Relaxed structures from a DFT study of these cases:
- an O vacancy with added N near the interface of amorphous Al2O3 on amorphous InGaZn4O7
- an O vacancy near the interface of amorphous Al2O3 on amorphous InGaZn4O7

They can include metastable forms and reference structures, such as a clean host or a free molecule. Learned potentials proposed many of the starting structures, and made any amorphous part.

A periodic cell (Al52Ga11In11NO154Zn44, charge +1), relaxed in r2SCAN:
273
Lattice="11 0 0 0 11 0 0 0 25.5228" pbc="T T T"
Al 3.601 1.357 0.058
Zn 3.54 4.404 0.072
Zn 0.533 1.343 0.223
O 5.509 3.93 0.18
O 8.536 7.737 0.159
Al 10.652 4.586 0.372
Zn 2.191 6.995 0.437
Zn 5.065 8.641 0.381
Ga 6.621 0.485 0.517
Zn 10.482 7.919 0.493
O 6.964 9.712 0.571
In 7.531 5.791 0.676
O 3.188 8.858 0.802
Zn 8.606 2.275 1.436
O 5.987 7.181 1.407
O 2.957 5.6 1.458
O 3.938 1.864 1.716
O 10.411 1.542 1.846
O 6.854 1.345 2.123
O 7.761 3.958 2.075
O 0.872 7.594 2.115
In 7.734 8.424 2.103
O 10.835 4.465 2.164
In 5.701 3.182 2.267
Zn 4.444 6.514 2.372
Zn 1.338 5.687 2.629
O 8.681 6.581 2.566
Zn 2.368 8.894 2.665
Zn 10.748 10.864 2.795
O 9.543 9.343 2.9
O 1.681 10.671 3.017
Ga 3.046 0.941 3.077
Zn 0.34 2.753 3.17
O 4.874 4.87 3.3
In 8.973 4.799 3.635
Zn 10.48 7.681 3.568
O 3.796 7.888 3.632
O 6.938 9.55 3.621
Zn 6.285 0.587 3.842
O 2.157 2.417 3.838
O 4.388 10.966 3.852
O 5.458 2.504 4.369
O 1.966 5.42 4.478
Zn 5.277 8.918 4.452
Ga 8.644 9.982 4.549
In 3.463 3.823 4.648
O 10.21 3.316 4.719
O 10.292 0.114 4.772
Zn 5.742 5.754 4.793
O 0.926 8.324 4.879
O 10.002 6.234 5.05
Zn 2.612 7.271 5.089
O 7.571 5.017 5.248
O 7.675 0.407 5.289
Zn 0.975 10.261 5.325
O 6.337 7.368 5.567
Zn 4.296 0.468 5.742
O 8.953 8.571 5.686
Zn 9.448 1.564 5.801
In 0.4 4.765 5.788
Ga 8.112 6.85 5.888
In 6.458 3.245 6.122
O 4.676 4.657 6.08
O 2.442 0.214 6.234
O 5.146 9.752 6.204
In 10.726 7.837 6.633
O 1.838 3.578 6.769
O 3.312 7.712 6.831
Zn 6.713 10.792 6.887
O 8.167 2.379 7.026
O 5.424 1.456 7.062
Zn 1.566 1.663 7.058
Zn 5.377 8.162 7.264
O 0.736 9.46 7.4
O 0.621 6.089 7.501
Zn 2.779 9.541 7.451
O 10.727 1.467 7.559
O 8.774 6.91 7.695
Zn 4.815 5.159 7.941
O 6.354 4.035 8.176
Zn 2.405 6.76 8.214
Zn 9.595 2.77 8.373
O 6.862 9.649 8.442
Zn 4.198 1.112 8.549
O 5.756 6.778 8.546
Ga 2.038 3.854 8.623
Zn 0.064 10.816 8.596
Zn 6.876 2.225 8.661
Zn 7.464 5.599 8.786
O 3.907 10.235 8.875
O 2.621 2.131 8.969
O 3.271 5.129 9.092
Zn 10.472 5.563 9.126
O 8.946 4.387 9.206
In 8.398 8.459 9.169
O 9.607 10.053 9.694
O 0.663 4.037 9.795
O 2.442 7.786 9.787
O 5.647 1.294 9.916
O 8.474 1.939 9.905
Zn 5.841 10.234 10.074
O 1.24 10.951 10.152
O 10.576 7.049 10.343
Zn 5.697 7.284 10.408
O 7.701 7.032 10.505
In 2.936 9.663 10.671
Ga 8.687 0.348 10.79
Ga 8.408 3.53 10.932
In 1.982 1.746 10.983
Ga 1.246 7.257 11.044
Zn 3.663 5.099 11.066
O 6.608 3.812 11.246
O 4.878 8.888 11.213
Ga 5.444 2.371 11.359
Zn 10.899 9.933 11.378
O 7.317 10.361 11.392
O 3.81 3.212 11.67
Zn 0.409 4.564 11.784
O 9.432 4.707 11.825
O 3.287 0.369 11.937
O 10.1 0.598 11.91
O 5.049 6.166 11.939
Zn 9.215 6.95 11.867
O 2.043 5.82 11.996
O 1.36 8.816 12.031
O 0.863 2.752 12.435
Zn 6.512 5.165 12.679
O 9.573 8.759 12.727
O 8.385 2.353 12.814
Zn 4.928 7.938 12.921
O 5.626 1.457 13.038
Zn 7.867 9.586 13.059
Ga 10.18 1.977 13.165
O 10.716 6.113 13.267
Al 4.091 0.566 13.454
Zn 4.283 3.367 13.717
Zn 0.248 8.589 13.701
Zn 9.225 4.918 13.81
Al 2.352 6.162 13.779
O 7.797 6.155 13.758
O 3.353 7.587 13.994
Ga 7.116 2.055 14.084
O 6.462 8.481 14.109
N 0.624 6.734 14.243
Zn 1.625 2.341 14.253
O 6.226 3.824 14.263
O 0.133 1.077 14.441
O 2.989 4.619 14.377
O 4.287 10.063 14.396
O 3.395 1.764 14.494
O 10.253 3.518 14.463
O 7.27 10.845 14.596
O 1.397 9.661 14.923
Al 3.002 8.953 15.041
Al 7.299 7.226 15.076
Al 5.859 9.908 15.241
Al 0.316 10.865 15.623
O 7.877 1.92 15.851
Al 6.147 4.563 15.923
O 9.65 10.186 15.94
Al 8.192 0.206 16.07
Al 10.727 3.741 16.09
O 6.087 6.342 16.059
Al 0.539 6.635 16.087
O 1.481 3.229 16.198
Al 2.914 4.359 16.198
O 2.237 6.106 16.207
O 4.642 3.572 16.281
O 8.688 7.433 16.264
O 5.384 0.297 16.552
O 10.396 5.417 16.633
O 3.205 8.474 16.726
O 6.336 8.949 16.67
O 7.701 4.356 16.77
O 0.308 8.158 17.034
Al 9.618 8.769 17.023
O 0.796 0.53 17.104
Al 4.846 1.927 17.078
O 9.946 2.857 17.312
Al 8.066 2.697 17.514
Al 8.748 5.642 17.479
Al 1.547 1.986 17.553
Al 3.291 6.543 17.626
Al 6.232 7.499 17.784
O 7.734 10.998 17.778
O 3.268 1.592 17.871
Al 1.857 8.772 17.865
O 3.086 4.733 17.977
Al 6.046 10.323 17.989
O 6.222 2.544 18.117
O 4.87 6.569 18.443
O 7.605 6.597 18.497
O 2.228 7.296 18.724
O 9.48 9.444 18.666
O 1.115 2.97 18.946
O 2.198 10.131 18.884
O 9.186 4.685 19.036
O 5.801 8.866 19.033
O 8.753 1.979 19.11
Al 10.204 3.144 19.139
Al 8.925 0.196 19.252
O 5.103 0.276 19.319
Al 3.325 0.46 19.28
Al 2.505 4.197 19.567
Al 5.755 3.116 19.715
O 3.943 3.072 20.102
O 6.421 4.725 20.055
O 1.085 5.323 20.098
Al 8.112 5.66 20.104
Al 5.141 5.942 20.096
Al 9.949 8.582 20.102
O 0.667 8.483 20.23
O 10.641 0.303 20.273
Al 1.894 7.023 20.42
O 9.2 7.086 20.411
Al 1.155 10.212 20.47
O 3.53 5.556 20.647
Al 4.954 8.668 20.582
O 7.745 10.818 20.563
O 2.427 0.492 20.824
Al 6.108 0.378 20.903
O 10.504 3.068 20.958
O 3.241 8.348 21.017
O 5.936 2.112 21.155
O 5.804 7.191 21.168
Al 0.534 4.397 21.467
O 5.245 10.019 21.642
Al 10.715 1.466 21.701
O 9.497 9.227 21.684
Al 4.279 2.635 21.859
O 2.156 3.788 22.043
O 8.382 5.554 21.986
O 1.793 6.643 22.185
Al 8.994 7.307 22.178
Al 8.38 10.51 22.252
O 0.908 10.137 22.395
O 9.204 1.155 22.542
Al 3.251 5.336 22.534
Al 2.325 0.36 22.625
O 3.961 1.161 22.783
O 4.691 4.096 22.816
Al 2.951 8.076 22.798
O 6.801 0.344 22.972
O 1.041 1.663 22.958
O 10.754 4.827 23.003
O 7.6 7.953 22.99
Al 5.946 7.231 23.081
O 4.187 6.826 23.162
Al 8.914 4.607 23.35
O 10.409 7.505 23.262
O 7.518 3.399 23.397
Al 10.58 9.328 23.402
Al 5.034 10.571 23.394
O 3.226 9.856 23.501
Al 7.862 1.683 23.561
Al 0.781 6.369 23.704
Al 1.628 3.284 23.802
O 8.923 9.966 23.922
Al 6.012 4.236 24.006
O 2.25 5.094 24.111
O 5.717 8.874 24.079
O 6.535 5.89 24.181
O 1.914 7.87 24.264
Al 7.674 8.88 24.558
O 3.025 2.751 24.763
Al 2.092 9.579 25.039
O 5.024 0.415 25.09
O 0.391 3.175 25.144
O 9.045 4.728 25.137
O 0.266 9.539 25.113
O 7.977 1.481 25.281
O 2.15 0.34 25.48
O 0.299 6.161 25.458

A periodic cell (Al52Ga11In11NO154Zn44, charge +4, net moment 1 μB), relaxed in HSE06:
273
Lattice="11 0 0 0 11 0 0 0 25.5228" pbc="T T T"
Al 3.626 1.339 0.052
O 5.574 3.873 0.193
Zn 3.613 4.295 0.236
O 8.609 7.763 0.185
Zn 0.577 1.315 0.304
Zn 2.241 6.981 0.419
Zn 5.111 8.636 0.39
Ga 6.641 0.483 0.516
Al 10.753 4.599 0.46
Zn 10.543 7.931 0.514
O 7.011 9.717 0.57
In 7.609 5.818 0.712
O 3.21 8.824 0.761
Zn 8.634 2.271 1.433
O 6.032 7.196 1.411
O 3 5.606 1.477
O 3.949 1.888 1.698
O 10.429 1.54 1.882
O 6.877 1.339 2.113
O 7.803 3.95 2.092
O 0.895 7.604 2.099
In 7.755 8.432 2.119
O 10.901 4.496 2.228
In 5.769 3.175 2.287
Zn 4.493 6.524 2.38
O 8.668 6.565 2.56
Zn 2.389 8.908 2.635
Zn 1.4 5.721 2.651
Zn 10.735 10.864 2.825
O 9.545 9.329 2.933
Ga 3.057 0.952 3.047
O 1.689 10.682 3.006
Zn 0.345 2.763 3.208
O 4.914 4.862 3.282
Zn 10.498 7.675 3.543
O 3.8 7.893 3.616
O 6.953 9.545 3.631
In 8.971 4.798 3.653
Zn 6.311 0.583 3.827
O 2.184 2.421 3.834
O 4.405 10.981 3.808
O 5.488 2.503 4.363
Zn 5.269 8.941 4.432
O 1.993 5.427 4.493
In 3.488 3.837 4.582
Ga 8.644 9.966 4.579
O 10.205 3.337 4.743
O 10.281 0.105 4.79
Zn 5.761 5.735 4.806
O 0.941 8.336 4.846
O 9.993 6.262 5.024
Zn 2.629 7.284 5.081
O 7.663 0.384 5.312
O 7.58 5.009 5.265
Zn 1.004 10.266 5.255
O 6.343 7.372 5.549
Zn 4.267 0.505 5.679
Zn 9.397 1.54 5.822
In 0.405 4.797 5.752
O 8.936 8.582 5.755
Ga 8.115 6.841 5.874
O 4.656 4.635 6.05
In 6.431 3.233 6.13
O 2.423 0.23 6.2
O 5.022 9.743 6.194
In 10.746 7.878 6.568
O 1.78 3.564 6.746
O 3.264 7.694 6.849
Zn 1.468 1.667 6.921
Zn 6.614 10.776 6.852
O 5.365 1.448 7.04
O 8.119 2.365 7.064
Zn 5.32 8.11 7.196
O 0.575 6.129 7.446
O 0.771 9.424 7.415
Zn 2.823 9.571 7.387
O 10.687 1.426 7.554
O 8.71 6.86 7.691
Zn 4.709 5.115 7.914
O 6.265 4.012 8.172
Zn 2.339 6.775 8.227
Zn 9.591 2.76 8.37
O 6.719 9.63 8.405
Zn 4.151 1.128 8.523
O 5.611 6.748 8.517
Zn 0.007 10.759 8.545
Ga 1.969 3.801 8.578
Zn 6.855 2.231 8.662
Zn 7.332 5.596 8.715
O 2.545 2.097 8.992
Zn 10.352 5.642 8.977
O 3.777 10.267 8.953
O 8.863 4.407 9.141
O 3.164 5.087 9.081
In 8.229 8.422 9.053
O 0.506 4.023 9.611
O 9.463 10.004 9.583
O 5.594 1.352 9.896
O 2.411 7.623 9.914
O 8.514 1.953 9.976
Zn 5.638 10.208 10.018
O 1.06 10.818 10.212
O 10.454 7.01 10.338
O 7.536 6.983 10.377
Zn 5.542 7.265 10.372
Ga 8.498 0.253 10.637
In 2.8 9.564 10.698
Ga 8.423 3.651 10.808
In 1.936 1.572 10.91
Zn 3.516 5.168 11.034
Ga 1.097 7.173 11.059
O 4.735 8.836 11.214
Ga 5.394 2.435 11.324
O 6.656 3.791 11.265
Zn 10.669 9.729 11.258
O 7.123 10.327 11.291
Zn 0.414 4.308 11.549
O 3.781 3.31 11.68
Zn 8.955 6.811 11.726
O 9.545 4.732 11.772
O 3.206 0.314 11.944
O 4.921 6.142 11.965
O 9.65 0.197 12.08
O 1.762 5.719 12.122
O 1.16 8.718 12.052
O 0.625 2.474 12.234
O 9.322 8.535 12.634
Zn 6.395 5.132 12.654
Zn 4.827 7.918 12.929
O 5.532 1.552 13.011
Ga 10.066 1.65 13.033
Zn 7.754 9.676 12.989
O 8.473 2.576 13.122
Al 3.99 0.705 13.442
O 7.931 6.002 13.471
Zn 4.184 3.557 13.645
Zn 9.143 4.469 13.669
Zn 10.931 8.554 13.65
Al 2.155 6.244 13.829
O 3.138 7.706 13.886
Ga 7.006 2.01 14.118
O 6.391 8.437 14.09
Zn 1.335 2.486 14.198
O 3.184 1.998 14.318
O 6.173 3.868 14.274
O 10.785 3.958 14.432
O 4.123 10.202 14.419
O 0.669 6.852 14.539
O 7.045 10.896 14.518
O 10.866 1.238 14.585
O 3.025 4.927 14.641
Al 7.509 7.166 14.715
Al 2.676 9.161 14.74
O 1.046 9.756 14.739
Al 5.728 9.795 15.278
O 9.055 7.663 15.46
Al 0.039 10.895 15.667
O 7.673 1.903 15.886
O 6.458 6.313 15.878
Al 10.641 6.984 15.908
Al 6.256 4.532 15.955
O 9.424 10.279 16.023
Al 7.887 0.126 16.107
Al 10.825 3.834 16.142
Al 3.087 4.051 16.158
O 1.542 3.165 16.256
O 4.759 3.425 16.34
O 4.891 8.345 16.421
O 2.708 8.604 16.492
O 5.411 0.172 16.666
O 10.315 5.463 16.695
O 7.093 9.232 16.684
N 3.752 7.82 16.767
O 7.65 4.27 17.028
Al 9.044 8.762 17.05
O 0.768 0.45 17.093
O 10.916 8.22 17.14
Al 4.936 1.828 17.229
O 9.943 2.913 17.305
Al 1.558 1.865 17.523
Al 6.426 7.572 17.46
Al 8.027 2.501 17.6
O 2.993 4.839 17.717
Al 8.805 5.466 17.652
O 8.169 7.119 17.819
O 7.7 0.39 17.902
O 3.291 1.534 17.901
Al 6.183 10.392 18.146
Al 3.644 6.41 18.158
Al 1.321 8.66 18.169
O 6.209 2.509 18.28
O 5.414 6.35 18.32
O 2.215 7.25 18.656
O 9.194 9.561 18.704
O 1.175 2.933 18.878
O 5.807 8.815 18.916
O 2.165 10.053 18.864
Al 10.291 3.132 19.145
O 8.825 2.091 19.239
O 9.327 4.73 19.195
Al 3.314 0.327 19.264
Al 8.921 0.291 19.326
Al 2.533 4.122 19.337
O 5.095 0.231 19.405
Al 5.804 3.168 19.824
O 0.492 8.57 19.899
O 3.72 5.809 20.042
Al 9.734 8.553 19.993
O 3.988 3.258 20.073
O 1.289 5.206 20.103
Al 5.47 6.015 20.074
O 6.67 4.735 20.187
O 10.616 0.366 20.278
Al 2.189 6.846 20.392
O 8.922 7.08 20.428
Al 1.067 10.243 20.425
Al 8.364 5.391 20.485
Al 5.021 8.704 20.553
O 7.708 10.892 20.603
O 2.392 0.497 20.772
Al 6.083 0.444 21.036
O 10.662 3.095 20.962
O 3.279 8.314 20.98
O 5.864 2.175 21.241
O 5.883 7.262 21.206
Al 0.785 4.321 21.516
O 9.482 9.187 21.636
Al 10.741 1.489 21.716
O 5.256 10.008 21.668
Al 4.154 2.733 21.898
O 2.413 3.753 22.148
O 8.671 5.513 22.199
O 1.963 6.485 22.152
Al 9.042 7.345 22.22
Al 8.415 10.519 22.24
O 0.915 10.117 22.314
O 9.229 1.172 22.543
Al 2.338 0.361 22.574
O 3.95 1.171 22.745
O 4.797 4.165 22.839
Al 3.358 5.312 22.844
Al 3.025 8.086 22.771
O 6.813 0.36 22.97
O 1.072 1.682 22.95
O 10.991 4.674 23.082
Al 6.01 7.257 23.148
O 7.664 7.919 23.07
O 4.26 6.84 23.167
O 10.537 7.484 23.165
O 7.636 3.408 23.443
Al 10.642 9.31 23.375
Al 5.043 10.558 23.416
Al 9.131 4.492 23.505
O 3.236 9.855 23.467
Al 7.891 1.674 23.577
Al 0.868 6.354 23.716
Al 1.636 3.283 23.892
O 8.985 9.958 23.884
Al 6.115 4.236 24.055
O 5.747 8.886 24.082
O 6.571 5.901 24.246
O 1.969 7.842 24.194
O 2.307 5.098 24.253
Al 7.747 8.896 24.593
O 3.077 2.744 24.762
Al 2.134 9.568 25.012
O 5.044 0.398 25.087
O 0.324 9.51 25.061
O 0.455 3.159 25.248
O 9.145 4.698 25.241
O 8.01 1.452 25.283
O 0.34 6.173 25.449
O 2.18 0.322 25.482

A periodic cell (Al52Ga11In11NO154Zn44, charge +3), relaxed in HSE06:
273
Lattice="11 0 0 0 11 0 0 0 25.5228" pbc="T T T"
O 2.217 0.359 0.014
Al 3.657 1.388 0.061
Zn 3.664 4.407 0.087
Zn 0.603 1.368 0.236
O 5.606 3.907 0.17
O 8.647 7.802 0.191
Al 10.79 4.63 0.428
Zn 2.31 7.01 0.37
Zn 5.143 8.677 0.382
Ga 6.674 0.522 0.515
Zn 10.59 7.949 0.473
O 7.057 9.759 0.58
In 7.635 5.849 0.686
O 3.247 8.868 0.765
Zn 8.659 2.307 1.427
O 3.045 5.636 1.431
O 6.058 7.231 1.403
O 3.991 1.904 1.712
O 10.46 1.568 1.842
O 6.906 1.365 2.121
O 7.82 3.98 2.071
O 0.918 7.625 2.093
In 7.783 8.453 2.115
O 10.936 4.514 2.195
In 5.784 3.202 2.262
Zn 4.524 6.54 2.366
Zn 1.442 5.737 2.606
O 8.685 6.58 2.552
Zn 2.42 8.911 2.614
Zn 10.712 10.893 2.773
O 9.568 9.338 2.943
Ga 3.08 0.965 3.035
O 1.695 10.687 3.029
Zn 0.362 2.788 3.181
O 4.928 4.879 3.274
Zn 10.522 7.676 3.528
In 8.973 4.816 3.645
O 3.82 7.9 3.614
O 6.975 9.56 3.633
Zn 6.316 0.609 3.839
O 2.193 2.419 3.825
O 4.408 10.995 3.825
O 5.519 2.526 4.348
Zn 5.311 8.917 4.437
O 2.006 5.433 4.465
In 3.502 3.837 4.559
Ga 8.662 9.973 4.59
O 10.212 3.354 4.71
O 10.291 0.127 4.766
Zn 5.772 5.726 4.814
O 0.959 8.36 4.857
O 10.002 6.283 5.011
Zn 2.647 7.285 5.074
Zn 1.072 10.309 5.066
O 7.671 0.379 5.336
O 7.592 5.008 5.268
O 6.352 7.365 5.556
Zn 4.238 0.441 5.708
In 0.415 4.799 5.725
Zn 9.394 1.529 5.848
O 8.94 8.592 5.78
Ga 8.124 6.839 5.885
O 4.648 4.631 6.042
In 6.429 3.217 6.138
O 2.383 0.167 6.216
O 5.042 9.714 6.189
In 10.765 7.897 6.56
O 1.759 3.528 6.721
Zn 1.448 1.628 6.924
O 3.254 7.67 6.855
Zn 6.614 10.748 6.865
O 5.351 1.418 7.032
O 8.129 2.381 7.083
Zn 5.305 8.094 7.217
O 0.552 6.106 7.425
Zn 2.75 9.526 7.437
O 10.666 1.392 7.56
O 0.772 9.294 7.613
O 8.684 6.825 7.706
Zn 4.658 5.083 7.915
O 6.214 3.979 8.171
Zn 2.3 6.76 8.228
Zn 9.614 2.752 8.425
O 6.702 9.583 8.412
Zn 4.139 1.098 8.524
O 5.566 6.71 8.527
Ga 1.919 3.763 8.557
Zn 10.993 10.742 8.568
Zn 6.853 2.22 8.675
Zn 7.276 5.57 8.731
Zn 10.265 5.631 8.916
O 2.528 2.072 8.982
O 3.754 10.238 8.965
O 3.106 5.046 9.078
In 8.223 8.389 9.083
O 8.79 4.385 9.177
O 0.406 3.951 9.534
O 9.425 9.998 9.594
O 5.582 1.319 9.893
O 2.41 7.569 9.931
O 8.487 1.928 9.996
Zn 5.609 10.162 10.026
O 1.054 10.834 10.228
O 10.398 6.96 10.308
O 7.493 6.957 10.393
Zn 5.498 7.228 10.387
Ga 8.451 0.228 10.664
In 2.764 9.525 10.721
Ga 8.363 3.619 10.844
In 1.967 1.565 10.934
Zn 3.466 5.13 11.035
Ga 1.043 7.135 11.023
O 4.708 8.802 11.221
Zn 10.644 9.747 11.244
Ga 5.349 2.378 11.336
O 6.591 3.755 11.277
O 7.085 10.288 11.309
Zn 0.34 4.269 11.485
O 3.719 3.246 11.663
Zn 8.915 6.774 11.742
O 9.49 4.718 11.791
O 3.199 0.264 11.959
O 4.873 6.094 11.968
O 1.074 8.688 11.987
O 9.612 0.167 12.095
O 1.686 5.66 12.082
O 0.596 2.459 12.216
Zn 6.346 5.099 12.676
O 9.269 8.479 12.653
O 5.487 1.499 13.02
Ga 10.043 1.63 13.027
Zn 4.771 7.884 12.952
Zn 7.695 9.604 13.014
O 8.435 2.541 13.09
Al 3.956 0.619 13.482
O 7.87 5.948 13.535
Zn 4.151 3.491 13.645
Zn 10.907 8.519 13.623
Zn 9.1 4.438 13.693
O 2.992 7.702 13.701
Al 2.093 6.201 13.788
Ga 6.982 1.941 14.107
O 6.344 8.37 14.119
Zn 1.306 2.463 14.192
O 3.148 1.943 14.322
O 6.131 3.808 14.267
O 10.741 3.909 14.436
O 0.617 6.801 14.535
O 4.085 10.118 14.457
O 7.002 10.835 14.518
O 10.852 1.204 14.568
O 2.976 4.888 14.615
O 1.02 9.709 14.688
Al 7.434 7.106 14.791
Al 2.642 9.036 14.803
Al 5.677 9.714 15.342
O 8.998 7.606 15.52
Al 0.036 10.843 15.632
O 7.69 1.861 15.849
Al 6.235 4.482 15.943
O 6.349 6.261 15.94
Al 10.615 6.965 15.922
O 9.422 10.237 16.006
Al 7.873 0.074 16.092
Al 10.792 3.812 16.145
Al 3.061 4.034 16.147
O 1.519 3.156 16.258
O 4.726 3.41 16.336
N 3.737 7.718 16.359
O 2.609 8.623 16.542
O 4.922 8.463 16.573
O 5.432 0.198 16.676
O 10.283 5.435 16.701
O 7.128 9.267 16.732
O 7.654 4.23 16.986
O 0.771 0.409 17.054
Al 9.031 8.749 17.073
Al 4.927 1.825 17.235
O 10.923 8.171 17.173
O 9.935 2.869 17.308
Al 1.537 1.828 17.502
Al 8.03 2.448 17.582
Al 8.754 5.458 17.643
Al 6.343 7.641 17.585
O 3.008 4.867 17.713
Al 3.628 6.516 17.796
O 7.737 0.429 17.891
O 3.276 1.546 17.891
O 8.078 7.087 17.868
Al 1.433 8.646 18.123
Al 6.211 10.425 18.151
O 6.215 2.525 18.253
O 5.239 6.449 18.483
O 2.398 7.267 18.714
O 9.204 9.57 18.711
O 1.152 2.914 18.848
O 2.199 10.079 18.865
O 5.924 8.877 19.001
Al 10.266 3.138 19.143
O 9.31 4.738 19.186
Al 3.339 0.345 19.26
Al 8.946 0.301 19.327
O 8.815 2.103 19.263
Al 2.508 4.059 19.287
O 5.118 0.274 19.397
Al 5.82 3.215 19.786
O 0.548 8.588 19.859
O 3.998 3.27 20
Al 9.804 8.576 19.986
O 1.373 5.217 20.068
O 6.665 4.789 20.159
Al 5.411 6.036 20.209
O 10.647 0.382 20.267
Al 2.317 6.843 20.423
O 8.995 7.109 20.427
Al 1.109 10.251 20.399
Al 8.356 5.452 20.462
Al 5.086 8.743 20.587
O 7.733 10.922 20.607
O 3.783 5.726 20.712
O 2.413 0.538 20.761
O 10.688 3.118 20.946
Al 6.112 0.494 21.025
O 3.348 8.37 20.988
O 5.879 2.223 21.207
O 5.967 7.319 21.246
Al 0.81 4.352 21.481
O 9.523 9.221 21.633
Al 10.779 1.511 21.702
O 5.291 10.068 21.679
Al 4.17 2.769 21.867
O 2.415 3.73 22.097
O 1.898 6.621 22.141
O 8.655 5.557 22.184
Al 9.065 7.384 22.219
Al 8.445 10.554 22.235
O 0.962 10.12 22.297
O 9.267 1.206 22.535
Al 2.372 0.388 22.555
Al 3.436 5.402 22.602
O 3.979 1.212 22.73
O 4.831 4.176 22.823
Al 3.034 8.148 22.772
O 6.847 0.418 22.969
O 1.096 1.684 22.957
O 0.005 4.732 23.034
O 7.699 7.963 23.09
O 4.277 6.925 23.196
Al 6.031 7.317 23.161
O 10.532 7.522 23.21
O 7.676 3.444 23.434
Al 10.674 9.345 23.367
Al 5.075 10.621 23.415
Al 9.162 4.54 23.474
O 3.263 9.916 23.482
Al 7.935 1.714 23.573
Al 0.907 6.393 23.684
Al 1.701 3.333 23.842
O 9.018 10.007 23.881
Al 6.143 4.269 24.024
O 2.387 5.146 24.115
O 5.792 8.954 24.092
O 6.59 5.938 24.243
O 1.984 7.909 24.206
Al 7.787 8.944 24.598
O 3.098 2.778 24.764
Al 2.161 9.62 25.021
O 5.078 0.453 25.088
O 0.348 9.574 25.063
O 0.491 3.209 25.19
O 9.182 4.751 25.215
O 8.043 1.492 25.282
O 0.412 6.189 25.43
